Relaxed surfaces of ScFePd6 (Fm-3m)

Miller indices refer to the conventional cell with roughly a = 7.9 Å. A slab's termination, or an adsorbate's site, needn't be the most stable one. Unless it was free, the lattice is the bulk crystal's, which may come from another functional.

A (111) slab with O added as an adsorbate (Fe2OPd12Sc2, net moment 8.2 μB), relaxed in RPBE with the first 8 atoms held:
17
Lattice="5.6402 0 0 -2.8201 4.8846 0 0 0 21.8078" pbc="T T F"
Pd 1.402 0.809 6.211
Pd 4.238 0.809 6.211
Pd 2.82 3.266 6.211
Fe 0 3.256 6.432
Sc 0 0 8.503
Pd 2.82 0 8.503
Pd -1.41 2.442 8.503
Pd 1.41 2.442 8.503
Pd 0.021 1.63 10.777
Fe 2.817 1.63 10.826
Pd 1.419 4.051 10.777
Pd -1.384 4.055 10.863
Pd 4.183 0.841 12.969
Pd 1.4 0.802 13.074
Pd 2.826 3.271 13.074
Sc -0.024 3.27 13.35
O 1.353 2.475 14.411

A (111) slab with CO added as an adsorbate (CFe2OPd12Sc2, net moment 8.3 μB), relaxed in RPBE with the first 8 atoms held:
18
Lattice="5.6402 0 0 -2.8201 4.8846 0 0 0 21.8078" pbc="T T F"
Pd 1.402 0.809 6.211
Pd 4.238 0.809 6.211
Pd 2.82 3.266 6.211
Fe 0 3.256 6.432
Sc 0 0 8.503
Pd 2.82 0 8.503
Pd -1.41 2.442 8.503
Pd 1.41 2.442 8.503
Pd -0.001 1.635 10.831
Fe 2.819 1.628 10.788
Pd -1.405 4.067 10.831
Pd 1.404 4.067 10.832
Sc -0.001 3.256 13.008
Pd 1.432 0.827 13.136
Pd 4.208 0.826 13.137
Pd 2.82 3.231 13.136
C 2.82 1.628 14.524
O 2.82 1.629 15.713
